Relaxed structures from a DFT study of the Σ35 (513)[11-2] symmetric tilt grain boundary in rock-salt MgO

They can include metastable forms and reference structures, such as a clean host or a free molecule. Learned potentials proposed many of the starting structures, and made any amorphous part.

One form of the boundary (43 Mg and 43 O atoms), relaxed in r2SCAN:
86
Lattice="5.1485 0 0 -0.8581 5.0765 0 -1.8857 -1.6012 31.9921" pbc="T T T"
Mg -0.429 2.538 0
O 0.429 4.425 0.353
Mg 2.146 1.233 0.709
O 3.002 3.117 1.068
Mg 3.859 5.003 1.426
O 0.43 1.815 1.773
Mg 1.289 3.701 2.124
O 3.003 0.506 2.491
Mg 3.861 2.394 2.852
O -0.43 4.278 3.193
Mg 1.285 1.089 3.532
O 2.15 2.973 3.917
Mg 2.989 4.845 4.302
O -0.423 1.672 4.61
Mg 0.479 3.58 4.939
O 2.105 0.37 5.318
Mg 2.969 2.174 5.726
O 3.923 4.107 6.043
Mg 0.43 0.917 6.296
O 1.369 2.848 6.811
O 3.952 1.401 7.38
Mg -0.363 3.156 7.502
Mg 2.436 4.579 7.613
O 3.794 3.742 8.964
Mg 3.103 1.85 9.249
O 2.211 0.004 9.391
Mg 0.332 3.385 10.12
O -0.49 1.479 10.414
Mg 3.833 -0.458 10.601
O 2.057 2.709 10.961
Mg 1.191 0.88 11.317
O -0.502 4.084 11.762
Mg 3.774 2.15 12.103
O 2.907 0.266 12.413
Mg 1.211 3.478 12.819
O 0.351 1.601 13.172
Mg -0.511 -0.284 13.502
O 2.92 2.896 13.856
Mg 2.052 1.007 14.211
O 0.345 4.204 14.58
Mg -0.51 2.319 14.934
O 3.774 0.431 15.281
Mg 2.06 3.622 15.644
O 1.202 1.738 15.996
Mg 0.344 -0.147 16.348
O -1.37 3.044 16.711
Mg 2.915 1.156 17.058
O 2.06 -0.729 17.412
Mg 0.352 2.468 17.781
O -0.515 0.58 18.136
Mg 2.916 3.759 18.49
O 2.054 1.874 18.82
Mg 1.194 -0.002 19.173
O -0.502 3.209 19.579
Mg -1.369 1.325 19.889
O 2.907 -0.608 20.231
Mg 1.214 2.595 20.675
O 0.348 0.767 21.031
Mg -1.428 3.934 21.391
O 2.895 1.997 21.578
Mg 2.073 0.09 21.872
O 0.194 3.472 22.601
Mg -0.698 1.625 22.743
O -1.389 -0.267 23.028
Mg -0.031 -1.104 24.379
Mg 2.768 0.32 24.49
O -1.547 2.074 24.612
O 1.035 0.628 25.181
Mg 1.974 2.558 25.696
O -1.519 -0.632 25.949
Mg -0.564 1.302 26.266
O 0.3 3.106 26.674
Mg 1.926 -0.105 27.053
O 2.828 1.804 27.382
Mg -0.584 -1.37 27.691
O 0.254 0.502 28.075
Mg 1.12 2.387 28.46
O 2.835 -0.802 28.8
Mg -1.456 1.082 29.14
O -0.598 2.969 29.501
Mg 1.115 -0.225 29.868
O 1.974 1.66 30.219
Mg -1.454 -1.527 30.567
O -0.598 0.358 30.924
Mg 0.258 2.242 31.283
O 1.975 -0.95 31.639

One form of the boundary (84 Mg and 84 O atoms), relaxed in r2SCAN:
168
Lattice="10.2971 0 0 -0.8581 5.0765 0 -0.0086 2.6142 31.1303" pbc="T T T"
Mg 0 0 0
Mg 5.149 0 0
O 0.855 1.885 0.359
O 6.004 1.882 0.366
Mg 1.719 3.774 0.71
Mg 6.863 3.768 0.711
O 3.434 0.583 1.053
O 8.583 0.581 1.063
Mg 4.284 2.462 1.433
Mg 9.44 2.464 1.41
O -0.007 4.35 1.788
O 5.153 4.346 1.79
Mg 1.721 1.179 2.145
Mg 6.864 1.154 2.136
O 7.728 3.049 2.479
O 2.58 3.058 2.462
Mg 3.431 4.925 2.808
Mg 8.591 4.938 2.841
O -0.012 1.729 3.216
O 5.152 1.721 3.217
Mg 0.859 3.613 3.55
Mg 5.994 3.598 3.566
O 7.746 0.438 3.906
O 2.572 0.462 3.864
Mg 8.613 2.341 4.196
Mg 3.436 2.335 4.384
O 4.285 4.17 4.659
O 9.421 4.186 4.697
Mg 5.969 0.933 4.992
Mg 0.926 0.998 5.083
O 1.72 2.93 5.221
O 6.939 2.882 5.289
Mg 2.558 4.862 5.488
Mg 7.718 4.77 5.623
O 4.397 1.521 6.127
O 9.522 1.546 6.251
Mg 0.264 3.3 6.527
Mg 5.288 3.353 6.61
O 6.063 5.261 6.647
O 0.943 5.169 6.712
Mg 7.711 1.959 6.799
O 6.52 2.631 8.141
Mg 2.131 4.499 8.057
Mg 0.567 0.815 8.242
O 1.341 2.724 8.207
Mg 5.839 0.763 8.324
O 3.942 4.086 8.603
O 9.113 4.061 8.727
Mg 2.996 2.233 9.232
Mg 8.133 2.325 9.368
O 1.357 5.422 9.565
O 6.436 5.47 9.632
Mg 5.642 3.537 9.771
Mg 0.387 3.473 9.862
O 4.698 1.65 10.158
O 9.859 1.634 10.196
Mg 8.152 4.876 10.47
Mg 3.032 4.882 10.66
O 2.165 2.978 10.948
O 7.288 3.002 10.99
Mg 1.271 1.062 11.288
Mg 6.432 1.076 11.304
O -0.429 4.261 11.638
O 4.704 4.269 11.639
Mg 3.868 2.402 12.013
Mg 9.005 2.388 12.048
O 2.146 5.589 12.376
O 7.295 5.598 12.392
Mg 1.282 3.695 12.719
Mg 6.437 3.719 12.71
O 0.43 1.809 13.065
O 5.567 1.813 13.066
Mg 3.859 5.004 13.448
Mg 8.998 5.002 13.417
O 3 3.121 13.79
O 8.15 3.123 13.801
Mg 2.14 1.233 14.142
Mg 7.292 1.237 14.145
O 0.424 4.423 14.491
O 5.571 4.425 14.497
Mg 4.716 2.541 14.851
Mg 9.865 2.54 14.862
O 3.001 5.731 15.213
O 8.15 5.733 15.217
Mg 2.139 3.842 15.566
Mg 7.292 3.848 15.564
O 1.28 1.958 15.913
O 6.43 1.96 15.917
Mg -0.435 5.151 16.268
Mg 4.715 5.15 16.279
O 3.86 3.265 16.633
O 9.007 3.268 16.639
Mg 2.139 6.454 16.986
Mg 7.291 6.458 16.988
O 1.28 4.568 17.33
O 6.431 4.57 17.34
Mg 0.432 2.689 17.713
Mg 5.572 2.686 17.683
O 3.863 5.878 18.064
O 9.001 5.881 18.065
Mg 2.994 3.972 18.421
Mg 8.148 3.996 18.411
O 2.136 2.093 18.738
O 7.284 2.101 18.755
Mg 0.426 5.303 19.082
Mg 5.563 5.289 19.117
O 4.726 3.422 19.491
O 9.859 3.43 19.492
Mg 2.998 6.615 19.826
Mg 8.159 6.629 19.842
O 2.143 4.689 20.14
O 7.265 4.712 20.182
Mg 6.399 2.809 20.471
Mg 1.279 2.815 20.66
O -0.429 6.057 20.934
O 4.733 6.041 20.972
Mg 9.043 4.218 21.268
Mg 3.788 4.154 21.359
O 2.994 2.221 21.498
O 8.073 2.269 21.565
Mg 1.298 5.366 21.763
Mg 6.435 5.457 21.898
O 0.318 3.63 22.403
O 5.488 3.605 22.527
Mg 3.591 6.928 22.806
O 8.089 4.966 22.923
Mg 8.864 6.876 22.888
O 2.911 5.06 22.99
Mg 7.3 3.192 23.073
Mg 1.72 5.731 24.331
O 8.487 2.522 24.418
O 3.367 2.429 24.483
Mg 4.142 4.338 24.52
Mg 9.166 4.39 24.603
O -0.092 6.144 24.879
O 5.034 6.17 25.003
Mg 1.712 2.921 25.507
Mg 6.872 2.829 25.643
O 2.492 4.808 25.841
O 7.71 4.761 25.909
Mg 8.504 6.693 26.048
Mg 3.462 6.757 26.138
O 0.01 3.504 26.434
O 5.145 3.521 26.471
Mg 5.994 5.355 26.747
Mg 0.818 5.349 26.935
O 1.684 7.252 27.225
O 6.858 7.229 27.266
Mg 3.436 4.092 27.564
Mg 8.572 4.078 27.58
O 4.278 5.97 27.913
O 9.442 5.962 27.915
Mg 0.84 2.752 28.289
Mg 6 2.766 28.323
O 1.703 4.642 28.652
O 6.851 4.633 28.669
Mg 2.567 6.536 28.995
Mg 7.709 6.512 28.986
O 4.278 3.345 29.34
O 9.437 3.341 29.342
Mg -0.009 5.227 29.721
Mg 5.147 5.229 29.697
O 0.848 7.11 30.067
O 5.996 7.108 30.077
Mg 2.567 3.923 30.419
Mg 7.711 3.917 30.42
O 3.427 5.809 30.764
O 8.576 5.806 30.771

One form of the boundary (42 Mg and 42 O atoms), relaxed in r2SCAN:
84
Lattice="5.1485 0 0 -0.8581 5.0765 0 -0.3218 0.2166 31.2946" pbc="T T T"
Mg -0.429 2.538 0
O 0.433 4.423 0.349
Mg 2.143 1.232 0.717
O 3.003 3.12 1.064
Mg 3.864 5.005 1.418
O 0.426 1.809 1.779
Mg 1.285 3.697 2.137
O 3.004 0.51 2.505
Mg 3.869 2.404 2.822
O -0.413 4.282 3.175
Mg 1.27 1.064 3.581
O 2.126 2.956 3.891
Mg 3.042 4.886 4.255
O 4.711 1.68 4.646
Mg 0.419 3.488 5.037
O 2.223 0.313 5.427
Mg 3.017 2.296 5.545
O 3.897 4.18 5.895
Mg 0.687 0.718 6.713
O 1.456 2.632 6.818
Mg 2.225 4.464 7.053
O 3.36 3.995 8.45
O 1.758 0.292 8.495
Mg 2.493 2.231 8.645
Mg -0.143 3.596 9.264
O 4.144 1.695 9.671
Mg 2.489 4.901 9.923
O 1.515 2.961 10.289
Mg 0.645 1.132 10.679
O 4.171 4.331 11.072
Mg 3.28 2.431 11.387
O 2.402 0.533 11.693
Mg 0.699 3.736 12.096
O -0.162 1.851 12.472
Mg 3.275 5.041 12.805
O 2.412 3.153 13.148
Mg 1.552 1.266 13.511
O -0.156 4.461 13.883
Mg 4.131 2.575 14.228
O 3.267 0.687 14.572
Mg 1.555 3.879 14.938
O 0.7 1.995 15.297
Mg -0.161 0.108 15.647
O 3.269 3.299 15.997
Mg 2.414 1.414 16.356
O 0.701 4.606 16.723
Mg -0.162 2.718 17.067
O 4.125 0.832 17.411
Mg 2.417 4.027 17.784
O 1.557 2.14 18.147
Mg 0.694 0.252 18.49
O 4.131 3.442 18.822
Mg 3.27 1.557 19.199
O 1.567 4.761 19.601
Mg 0.688 2.862 19.907
O -0.202 0.962 20.223
Mg 3.324 4.161 20.616
O 2.453 2.333 21.006
Mg 1.479 0.392 21.372
O -0.175 3.598 21.624
Mg 4.112 1.697 22.03
Mg 1.476 3.063 22.65
O 0.609 1.298 22.845
O 2.211 5.001 22.799
Mg 1.743 0.829 24.242
O 2.513 2.661 24.476
Mg 3.282 4.575 24.581
O 0.072 1.114 25.4
Mg 0.952 2.997 25.749
O 1.745 4.981 25.868
Mg 3.549 1.805 26.257
O -0.743 3.613 26.648
Mg 0.927 0.407 27.04
O 1.843 2.338 27.403
Mg 2.699 4.229 27.714
O 4.382 1.011 28.12
Mg 0.1 2.89 28.473
O 0.965 4.783 28.79
Mg 2.684 1.596 29.158
O 3.543 3.484 29.516
Mg 0.105 0.288 29.877
O 0.966 2.173 30.231
Mg 1.825 4.062 30.578
O 3.536 0.87 30.946

One form of the boundary (45 Mg and 45 O atoms), relaxed in r2SCAN:
90
Lattice="5.1485 0 0 -0.8581 5.0765 0 -2.8906 -1.0909 33.4256" pbc="T T T"
Mg -0.429 2.538 0
O 0.428 4.425 0.357
Mg 2.146 1.233 0.708
O 3.006 3.118 1.062
Mg 3.859 5.003 1.426
O 0.428 1.814 1.776
Mg 1.291 3.7 2.128
O 3 0.504 2.488
Mg 3.858 2.392 2.848
O -0.428 4.282 3.214
Mg 1.294 1.099 3.531
O 2.161 2.977 3.886
Mg 2.986 4.836 4.291
O -0.449 1.65 4.602
Mg 0.468 3.581 4.965
O 2.137 0.375 5.356
Mg 2.993 2.184 5.747
O -1.209 4.084 6.138
Mg 0.443 0.991 6.255
O 1.323 2.875 6.605
Mg 2.404 4.489 7.425
O 4.032 1.326 7.53
Mg -0.348 3.159 7.764
O 0.788 2.69 9.159
O 3.477 4.063 9.207
Mg -0.079 0.925 9.355
Mg 2.435 2.289 9.974
O 1.573 0.389 10.38
Mg -0.082 3.595 10.634
O -1.055 1.654 10.999
Mg 3.223 -0.175 11.388
O 1.6 3.025 11.781
Mg 0.71 1.124 12.097
O -1.026 4.303 12.404
Mg 3.276 2.43 12.806
O 2.415 0.544 13.181
Mg 0.705 3.734 13.515
O -0.159 1.847 13.859
Mg -1.02 -0.04 14.221
O 2.421 3.155 14.591
Mg 1.561 1.269 14.938
O -0.161 4.457 15.286
Mg -1.018 2.572 15.647
O 3.275 0.688 16.003
Mg 1.561 3.879 16.358
O 0.7 1.993 16.713
Mg -0.161 0.106 17.067
O -1.875 3.298 17.423
Mg 2.418 1.413 17.779
O 1.561 -0.472 18.14
Mg -0.161 2.717 18.487
O -1.021 0.831 18.835
Mg 2.419 4.026 19.205
O 1.559 2.139 19.566
Mg 0.695 0.251 19.91
O -1.015 3.441 20.244
Mg -1.876 1.556 20.62
O 2.426 -0.317 21.021
Mg 0.69 2.861 21.328
O -0.2 0.961 21.644
Mg -1.823 4.16 22.037
O 2.455 2.331 22.427
Mg 1.482 0.391 22.792
O -0.173 3.597 23.045
Mg -1.035 1.696 23.451
Mg 1.479 3.061 24.07
O -2.077 -0.078 24.219
O 0.611 1.296 24.266
Mg 1.747 0.827 25.662
O -2.632 2.66 25.896
Mg -1.004 -0.503 26
O 0.077 1.111 26.821
Mg 0.957 2.995 27.17
O 2.609 -0.098 27.288
Mg -1.594 1.802 27.679
O -0.737 3.61 28.07
Mg 0.932 0.405 28.46
O 1.849 2.335 28.824
Mg -1.586 -0.85 29.135
O -0.761 1.008 29.54
Mg 0.106 2.887 29.894
O 1.828 -0.296 30.211
Mg -2.458 1.593 30.577
O -1.6 3.482 30.937
Mg 0.109 0.286 31.298
O 0.972 2.171 31.65
Mg -2.459 -1.018 31.999
O -1.606 0.867 32.364
Mg -0.746 2.752 32.718
O 0.971 -0.439 33.069

One form of the boundary (82 Mg and 82 O atoms), relaxed in r2SCAN:
164
Lattice="5.1485 0 0 -1.7162 10.1531 0 2.0146 -1.3413 30.4724" pbc="T T T"
Mg -1.279 7.619 0.013
O 0.429 4.419 0.341
O -0.426 9.504 0.365
Mg 2.143 1.229 0.705
Mg 1.288 6.311 0.719
O 2.995 3.111 1.051
O 2.151 8.204 1.084
Mg 3.865 5.006 1.412
Mg 3.003 10.08 1.424
O 0.42 1.798 1.772
O -0.419 6.9 1.777
Mg 1.275 3.697 2.121
Mg 0.435 8.772 2.162
O 3.01 0.504 2.505
O 2.139 5.59 2.486
Mg 3.865 2.403 2.813
Mg 3.011 7.476 2.843
O -0.424 4.269 3.144
O -1.279 9.364 3.234
Mg 1.28 1.076 3.555
Mg 0.419 6.143 3.581
O 2.12 2.949 3.859
O 1.299 8.052 3.975
Mg 3.02 4.886 4.214
Mg 2.177 9.95 4.289
O 3.874 6.775 4.56
O 4.726 1.653 4.683
Mg 0.422 3.519 5.035
Mg -0.461 8.561 5.034
O 2.2 0.321 5.368
O 1.279 5.39 5.367
Mg 3.009 2.355 5.539
Mg 2.203 7.26 5.678
O 3.86 4.137 5.828
O 3.02 9.352 6.157
Mg 0.651 0.876 6.529
Mg -0.382 5.818 6.552
O 1.423 2.68 6.772
O 0.554 7.774 6.949
Mg 1.257 9.591 6.976
Mg 2.288 4.633 7.053
O 3.134 6.638 7.243
O 1.825 0.204 8.358
O 3.269 3.858 8.451
Mg 1.713 6.934 8.533
Mg 4.311 7.879 8.505
Mg 2.405 2.161 8.573
O 0.757 5.248 8.625
Mg 4.945 3.503 9.192
O 4.052 1.487 9.554
O 3.234 6.687 9.763
Mg 2.417 4.748 9.94
Mg 3.138 -0.284 9.976
O 0.665 7.935 10.011
O 1.412 2.795 10.25
Mg 0.505 0.964 10.612
Mg -0.245 6.051 10.608
O 4.073 4.18 11.043
O 3.108 9.307 10.999
Mg 3.169 2.301 11.331
Mg 2.347 7.419 11.33
O 2.244 0.397 11.644
O 1.451 5.482 11.665
Mg -0.327 8.683 11.985
Mg 0.587 3.592 12.053
O 4.849 1.716 12.413
O 4.053 6.817 12.42
Mg 4 -0.164 12.766
Mg 3.176 4.923 12.757
O 2.291 3.018 13.099
O 1.429 8.108 13.073
Mg 1.416 1.135 13.458
Mg 0.591 6.222 13.453
O 4.876 4.333 13.831
O 4.006 9.411 13.816
Mg 4.004 2.448 14.176
Mg 3.169 7.53 14.172
O 3.141 0.558 14.525
O 2.304 5.643 14.521
Mg 1.43 3.751 14.881
Mg 0.574 8.827 14.869
O 5.716 1.863 15.233
O -0.269 6.949 15.239
Mg 4.873 -0.016 15.603
Mg 4.017 5.061 15.591
O 2.306 8.254 15.947
O 3.143 3.168 15.952
Mg 2.278 1.282 16.301
Mg 1.443 6.364 16.296
O 0.571 4.479 16.642
O 1.44 -0.599 16.656
Mg 4.856 2.589 17.019
Mg 4.031 7.677 17.015
O 4.018 0.704 17.4
O 3.156 5.794 17.373
Mg 2.271 3.889 17.715
Mg 1.446 8.975 17.707
O 1.394 1.995 18.052
O 0.598 7.096 18.059
Mg 4.86 5.22 18.419
Mg 5.774 0.129 18.487
O 3.996 3.33 18.807
O 3.203 8.415 18.829
Mg 3.1 1.393 19.143
Mg 2.278 6.511 19.142
O 1.374 4.631 19.429
O 2.338 -0.495 19.473
Mg 5.692 2.761 19.864
Mg 4.942 7.848 19.86
O 4.035 6.017 20.222
O 4.782 0.877 20.461
Mg 3.03 4.064 20.532
Mg 2.309 9.096 20.496
O 2.213 2.124 20.709
O 1.395 7.325 20.919
Mg 0.502 5.309 21.281
O 4.69 3.564 21.848
Mg 3.734 1.878 21.94
Mg 3.042 6.651 21.899
Mg 1.136 0.933 21.967
O 2.178 4.954 22.022
O 3.622 8.608 22.114
O 2.313 2.174 23.23
Mg 3.159 4.179 23.42
Mg 4.19 -0.779 23.497
O 4.893 1.038 23.523
O 4.024 6.132 23.701
Mg 5.829 2.994 23.92
Mg 4.795 7.936 23.944
O 2.427 -0.54 24.315
O 1.587 4.675 24.644
Mg 3.244 1.551 24.794
Mg 2.438 6.457 24.934
O 4.168 3.422 25.105
O 3.247 8.49 25.105
Mg 5.908 0.251 25.438
Mg 5.025 5.293 25.438
O 0.72 7.159 25.789
O 1.573 2.037 25.912
Mg 3.27 -1.138 26.184
Mg 2.427 3.926 26.259
O 4.148 0.76 26.498
O 3.327 5.863 26.614
Mg 5.028 2.669 26.892
Mg 4.167 7.736 26.918
O 6.726 -0.552 27.239
O 5.871 4.543 27.328
Mg 2.436 1.336 27.63
Mg 1.582 6.409 27.659
O 3.308 3.222 27.986
O 2.437 8.307 27.967
Mg 5.012 0.04 28.311
Mg 4.172 5.115 28.351
O 5.865 1.911 28.696
O 5.027 7.014 28.701
Mg 2.444 -1.268 29.049
Mg 1.582 3.805 29.061
O 3.296 0.608 29.388
O 2.452 5.701 29.421
Mg 4.159 2.5 29.753
Mg 3.304 7.582 29.767
O 5.872 -0.692 30.108
O 5.018 4.393 30.132
Mg 6.726 1.193 30.459

One form of the boundary (82 Mg and 82 O atoms), relaxed in r2SCAN:
164
Lattice="5.1485 0 0 -1.7162 10.1531 0 -0.5795 0.2732 30.6307" pbc="T T T"
Mg 0 0 0
Mg -0.858 5.077 0
O 0.868 1.894 0.349
O -0.01 6.95 0.362
Mg 1.723 3.779 0.715
Mg 0.851 8.838 0.713
O 3.433 0.585 1.049
O 2.574 5.654 1.073
Mg 4.304 2.474 1.407
Mg 3.42 7.531 1.432
O 0.009 4.359 1.804
O -0.87 9.412 1.771
Mg 1.712 1.159 2.114
Mg 0.857 6.24 2.164
O 2.585 3.069 2.491
O 1.715 8.114 2.476
Mg 2.569 10 2.794
Mg 3.453 4.951 2.859
O 0.017 1.739 3.148
O -0.871 6.799 3.242
Mg 0.861 3.616 3.587
Mg -0.014 8.658 3.554
O 2.548 0.428 3.838
O 1.74 5.522 3.954
Mg 3.454 2.347 4.199
Mg 2.584 7.42 4.328
O 4.296 4.216 4.712
O 3.427 9.234 4.65
Mg 0.824 0.917 4.961
Mg 0.081 6.063 5.146
O 0.897 7.982 5.258
O 1.766 2.88 5.357
Mg 1.712 9.861 5.485
Mg 2.599 4.929 5.637
O 4.297 1.596 5.799
O 3.661 6.552 6.369
Mg 0.136 3.254 6.519
Mg -0.539 8.367 6.583
O 1.817 0.122 6.698
O 0.935 5.138 6.842
Mg 2.586 1.93 6.884
O 3.684 1.463 8.275
Mg -0.406 6.049 8.27
O 1.196 2.779 8.374
Mg 1.928 4.611 8.387
Mg 1.093 9.85 8.426
O 0.231 7.98 8.488
Mg 0.196 1.027 8.995
O 3.685 4.406 9.116
O 2.725 9.268 9.36
Mg 2.779 2.308 9.704
Mg 1.84 7.486 9.702
O 1.064 5.558 9.861
O 1.825 0.423 10.048
Mg 0.114 3.691 10.275
Mg -0.753 8.667 10.276
O 3.529 6.89 10.72
O 4.484 1.832 10.783
Mg 2.77 5.045 11.018
Mg 1.874 10.047 11.111
O 1.887 3.134 11.341
O 0.965 8.157 11.419
Mg 0.113 6.298 11.717
Mg 1 1.199 11.794
O -0.699 4.428 12.072
O -1.593 9.481 12.162
Mg 3.597 2.542 12.486
Mg 2.704 7.6 12.488
O 2.715 0.648 12.839
O 1.849 5.713 12.807
Mg 1.013 3.846 13.155
Mg 0.118 8.896 13.184
O -0.729 7.013 13.548
O 0.159 1.964 13.551
Mg 3.574 5.146 13.889
Mg 2.712 10.214 13.909
O 2.727 3.266 14.23
O 1.839 8.322 14.256
Mg 1.863 1.375 14.609
Mg 0.989 6.439 14.602
O 0.144 4.564 14.953
O -0.722 9.632 14.968
Mg -0.705 2.684 15.311
Mg 3.558 7.742 15.32
O 3.575 0.794 15.663
O 2.709 5.863 15.678
Mg 1.864 3.987 16.029
Mg 0.989 9.051 16.022
O 1.014 2.105 16.375
O 0.126 7.161 16.4
Mg 0.141 0.213 16.722
Mg -0.721 5.28 16.742
O 3.581 3.414 17.083
O 2.694 8.463 17.08
Mg 2.735 1.53 17.447
Mg 1.84 6.58 17.475
O 1.003 4.713 17.824
O 0.138 9.778 17.792
Mg 0.149 2.826 18.142
Mg -0.744 7.884 18.145
O 4.446 0.945 18.468
O 3.552 5.999 18.559
Mg 1.853 9.227 18.837
Mg 2.74 4.128 18.914
O 1.887 2.269 19.212
O 0.965 7.292 19.29
Mg 0.979 0.379 19.52
Mg 0.083 5.381 19.612
O -1.631 8.595 19.847
O -0.676 3.536 19.911
Mg 3.606 1.759 20.354
Mg 2.739 6.735 20.356
O 1.028 10.003 20.582
O 1.789 4.869 20.769
Mg 1.013 2.94 20.929
Mg 0.074 8.118 20.926
O 0.128 1.159 21.271
O -0.832 6.02 21.515
Mg 2.657 9.4 21.636
O 2.622 2.446 22.143
Mg 1.76 0.576 22.205
Mg 0.925 5.816 22.244
O 1.656 7.647 22.256
Mg 3.259 4.377 22.361
O -0.831 8.963 22.356
Mg 0.267 8.496 23.747
O 1.918 5.288 23.789
O 1.036 10.304 23.933
Mg 3.392 2.059 24.047
Mg 2.717 7.172 24.112
O -0.808 3.875 24.261
O -1.444 8.83 24.832
Mg 0.254 5.498 24.994
Mg 1.141 0.565 25.145
O 1.087 7.546 25.274
O 1.955 2.445 25.373
Mg 2.772 4.363 25.485
Mg 2.029 9.509 25.67
O -1.443 6.21 25.919
O -0.574 1.193 25.98
Mg 0.269 3.006 26.303
Mg -0.601 8.079 26.431
O 1.113 4.904 26.677
O 0.304 9.998 26.793
Mg 1.992 6.81 27.044
Mg 2.866 1.768 27.076
O 3.724 3.627 27.389
O 2.836 8.687 27.483
Mg 0.284 0.426 27.837
Mg -0.6 5.475 27.772
O 0.268 7.357 28.14
O 1.138 2.312 28.155
Mg 1.996 4.186 28.467
Mg 1.14 9.267 28.517
O 2.844 6.067 28.826
O 3.722 1.014 28.859
Mg -0.567 2.895 29.199
Mg -1.451 7.953 29.224
O 0.279 4.772 29.558
O -0.58 9.841 29.581
Mg 2.002 1.589 29.918
Mg 1.129 6.647 29.916
O 2.863 3.476 30.269
O 1.985 8.532 30.281
